Relaxed crystal structures

TlPbRu2O7 (Imma), relaxed in r2SCAN:
{"group": "Imma", "cell": {"a": 7.274, "b": 7.246, "c": 10.356}, "sites": [["Tl", "4b", 0, 0, 0.5], ["Pb", "4d", 0.25, 0.25, 0.75], ["Ru", "4a", 0, 0, 0], ["Ru", "4c", 0.25, 0.25, 0.25], ["O", "4e", 0, 0.25, 0.3197], ["O", "4e", 0, 0.25, 0.928], ["O", "16j", 0.1976, 0.052, 0.1247], ["O", "4e", 0, 0.25, 0.6035]]}

PbCdRu2O7 (Imma), relaxed in r2SCAN:
{"group": "Imma", "cell": {"a": 7.278, "b": 7.175, "c": 10.219}, "sites": [["Cd", "4b", 0, 0, 0.5], ["Pb", "4d", 0.25, 0.25, 0.75], ["Ru", "4a", 0, 0, 0], ["Ru", "4c", 0.25, 0.25, 0.25], ["O", "4e", 0, 0.25, 0.3152], ["O", "4e", 0, 0.25, 0.9256], ["O", "16j", 0.1945, 0.0509, 0.1263], ["O", "4e", 0, 0.25, 0.6107]]}

AgPbRu2O7 (Imma), relaxed in r2SCAN:
{"group": "Imma", "cell": {"a": 7.278, "b": 7.156, "c": 10.154}, "sites": [["Ag", "4b", 0, 0, 0.5], ["Pb", "4d", 0.25, 0.25, 0.75], ["Ru", "4a", 0, 0, 0], ["Ru", "4c", 0.25, 0.25, 0.25], ["O", "4e", 0, 0.25, 0.3144], ["O", "4e", 0, 0.25, 0.9249], ["O", "16j", 0.1923, 0.0515, 0.1269], ["O", "4e", 0, 0.25, 0.6085]]}

Pb3Ru3O11 (Pn-3), relaxed in r2SCAN:
{"group": "Pn-3", "origin": 2, "cell": {"a": 9.505}, "sites": [["Pb", "8e", 0.3842, 0.3842, 0.3842], ["Pb", "4b", 0, 0, 0], ["Ru", "12g", 0.408, 0.75, 0.25], ["O", "8e", 0.1396, 0.1396, 0.1396], ["O", "12f", 0.6233, 0.25, 0.25], ["O", "24h", 0.5963, 0.2423, 0.5413]]}

Pb3CuRu4O14 (R-3m), relaxed in r2SCAN:
{"group": "R-3m", "cell": {"a": 7.265, "c": 17.41}, "sites": [["Cu", "3b", 0, 0, 0.5], ["Pb", "9e", 0.5, 0, 0], ["Ru", "3a", 0, 0, 0], ["Ru", "9d", 0.5, 0, 0.5], ["O", "18h", 0.1281, 0.8719, 0.1917], ["O", "18h", 0.8673, 0.1327, 0.058], ["O", "6c", 0, 0, 0.3943]]}

Pb3CdRu4O14 (R-3m), relaxed in r2SCAN:
{"group": "R-3m", "cell": {"a": 7.296, "c": 17.637}, "sites": [["Cd", "3b", 0, 0, 0.5], ["Pb", "9e", 0.5, 0, 0], ["Ru", "3a", 0, 0, 0], ["Ru", "9d", 0.5, 0, 0.5], ["O", "18h", 0.1281, 0.8719, 0.1913], ["O", "18h", 0.868, 0.132, 0.0584], ["O", "6c", 0, 0, 0.3825]]}

Pb3InRu4O14 (C2), relaxed in r2SCAN:
{"group": "C2", "cell": {"a": 12.586, "b": 7.318, "c": 7.257, "beta": 125.14}, "sites": [["Pb", "2a", 0, 0, 0], ["Pb", "4c", 0.2459, 0.25, 0.5027], ["In", "2b", 0, 0.9411, 0.5], ["Ru", "2a", 0, 0.4931, 0], ["Ru", "2b", 0, 0.4887, 0.5], ["Ru", "4c", 0.2493, 0.2433, 0.9971], ["O", "4c", 0.0722, 0.492, 0.3219], ["O", "4c", 0.1107, 0.0024, 0.3937], ["O", "4c", 0.1235, 0.6941, 0.6726], ["O", "4c", 0.1247, 0.2908, 0.0768], ["O", "4c", 0.1253, 0.686, 0.0702], ["O", "4c", 0.1304, 0.3118, 0.6884], ["O", "4c", 0.1772, 0.992, 0.9212]]}

Pb3InRu4O14 (C2), no spin, relaxed in r2SCAN:
{"group": "C2", "cell": {"a": 12.556, "b": 7.296, "c": 7.234, "beta": 125.13}, "sites": [["Pb", "2a", 0, 0, 0], ["Pb", "4c", 0.2476, 0.2497, 0.5021], ["In", "2b", 0, 0.9379, 0.5], ["Ru", "2a", 0, 0.4933, 0], ["Ru", "2b", 0, 0.4868, 0.5], ["Ru", "4c", 0.2484, 0.2444, 0.9952], ["O", "4c", 0.0732, 0.4909, 0.3226], ["O", "4c", 0.1105, 0.0053, 0.3934], ["O", "4c", 0.123, 0.6945, 0.6734], ["O", "4c", 0.1241, 0.294, 0.0725], ["O", "4c", 0.1251, 0.6894, 0.0727], ["O", "4c", 0.1316, 0.3152, 0.6894], ["O", "4c", 0.1771, 0.9932, 0.9231]]}

Pb3HgRu4O14 (R-3m), relaxed in r2SCAN:
{"group": "R-3m", "cell": {"a": 7.348, "c": 17.598}, "sites": [["Hg", "3b", 0, 0, 0.5], ["Pb", "9e", 0.5, 0, 0], ["Ru", "3a", 0, 0, 0], ["Ru", "9d", 0.5, 0, 0.5], ["O", "18h", 0.125, 0.875, 0.1911], ["O", "18h", 0.8688, 0.1312, 0.0586], ["O", "6c", 0, 0, 0.3846]]}

CaPb3Ru4O14 (R-3m), relaxed in r2SCAN:
{"group": "R-3m", "cell": {"a": 7.268, "c": 17.773}, "sites": [["Ca", "3b", 0, 0, 0.5], ["Pb", "9e", 0.5, 0, 0], ["Ru", "3a", 0, 0, 0], ["Ru", "9d", 0.5, 0, 0.5], ["O", "18h", 0.1306, 0.8694, 0.192], ["O", "18h", 0.868, 0.132, 0.0586], ["O", "6c", 0, 0, 0.3765]]}

Pb3CdRu4O14 (C2), relaxed in r2SCAN:
{"group": "C2", "cell": {"a": 12.753, "b": 7.218, "c": 7.461, "beta": 126.44}, "sites": [["Cd", "2a", 0, 0.0069, 0], ["Pb", "2b", 0, 0.4956, 0.5], ["Pb", "4c", 0.251, 0.2579, 0.481], ["Ru", "4c", 0.2505, 0.2506, -0.0006], ["Ru", "2b", 0, 0.0023, 0.5], ["Ru", "2a", 0, 0.5066, 0], ["O", "4c", 0.2602, -0.0006, 0.0971], ["O", "4c", 0.4079, 0.0028, 0.682], ["O", "4c", 0.0822, -0.0038, 0.3471], ["O", "4c", 0.3838, 0.2028, 0.957], ["O", "4c", 0.3815, 0.7958, 0.9453], ["O", "4c", 0.1175, 0.1966, 0.6875], ["O", "4c", 0.1202, 0.7964, 0.6792]]}

Pb3CdRu4O14 (Pmna), relaxed in r2SCAN:
{"group": "Pmna", "cell": {"a": 7.306, "b": 7.239, "c": 10.276}, "sites": [["Cd", "2b", 0.5, 0, 0], ["Pb", "2c", 0.5, 0.5, 0], ["Pb", "4g", 0.25, 0.7656, 0.25], ["Ru", "2a", 0, 0, 0], ["Ru", "2d", 0, 0.5, 0], ["Ru", "4g", 0.25, 0.2534, 0.25], ["O", "4h", 0, 0.2528, 0.3176], ["O", "4h", 0, 0.2497, 0.9274], ["O", "8i", 0.1935, 0.0521, 0.1273], ["O", "8i", 0.1953, 0.45, 0.1256], ["O", "4h", 0, 0.2289, 0.6212]]}
